Relaxed point defects in SiNaBa2S4Sr2 (P-42m)

Each is one defect in a periodic cell, named by the atoms that it adds and removes. Nearby atoms may have rearranged, and its site needn't be the most stable one. Unless it was free, the lattice is the bulk crystal's, which may come from another functional.

One S vacancy (Ba16Na8S31Si8Sr16), relaxed in r2SCAN:
79
Lattice="6.2376 6.2376 0 -6.2376 6.2376 0 0 0 30.4247" pbc="T T T"
Si 5.327 5.327 0.769
Si 0.801 0.801 0.872
Si -0.718 5.519 0.883
Si 0.99 7.228 0.87
Na 1.902 4.425 1.648
Na 4.215 7.891 1.638
Na -1.813 8.139 1.648
Na 1.653 10.453 1.638
Ba 1.448 1.448 4.322
Ba -1.504 4.734 4.298
S 1.639 4.547 4.402
Ba 4.738 4.738 4.371
Ba 1.442 7.679 4.378
S -1.691 7.877 4.402
S 4.544 7.868 4.392
S 1.63 10.782 4.392
S 1.506 1.506 7.622
Ba 1.562 4.628 7.592
S -1.548 4.69 7.61
S 4.69 4.69 7.625
S 1.508 7.745 7.637
Ba -1.61 7.8 7.592
Ba 4.633 7.807 7.59
Ba 1.569 10.871 7.59
Sr 1.536 1.536 10.707
Sr -1.566 4.672 10.706
S 1.552 4.655 10.744
Sr 4.672 4.672 10.708
S -1.583 7.79 10.744
Sr 1.537 7.774 10.71
S 4.656 7.791 10.742
S 1.554 10.894 10.742
S 1.548 1.548 13.709
S -1.567 4.671 13.71
Sr 1.551 4.667 13.717
S 4.671 4.671 13.709
Sr -1.571 7.789 13.717
S 1.548 7.785 13.711
Sr 4.667 7.79 13.716
Sr 1.552 10.904 13.716
Sr 1.556 1.556 16.694
Sr -1.565 4.673 16.702
S 1.553 4.675 16.721
Sr 4.672 4.672 16.698
S -1.563 7.79 16.721
Sr 1.556 7.793 16.698
S 4.674 7.793 16.72
S 1.555 10.912 16.72
S 1.565 1.565 19.678
S -1.564 4.674 19.693
Sr 1.552 4.692 19.709
S 4.671 4.671 19.678
Sr -1.546 7.79 19.709
S 1.564 7.802 19.689
Sr 4.679 7.793 19.707
Sr 1.556 10.916 19.707
S -1.519 1.545 22.811
Ba 1.589 1.589 22.761
S -4.693 4.719 22.811
Ba -1.573 4.665 22.849
S 1.538 4.699 22.835
Ba 4.663 4.663 22.819
S -1.538 7.776 22.835
Ba 1.587 7.825 22.834
S 4.605 4.605 25.959
S 1.699 7.936 26.016
Ba -1.459 1.487 26.086
S -1.634 4.604 26.062
Ba -4.751 4.778 26.086
Ba 1.507 4.802 26.146
Ba -1.436 7.744 26.146
Na 4.336 4.336 28.723
Na -1.748 4.49 28.841
Na 1.944 8.182 28.762
Na 1.897 1.897 28.869
Si 5.379 7.094 29.529
Si 0.857 11.616 29.529
Si 0.989 5.508 29.586
Si -0.73 7.227 29.586
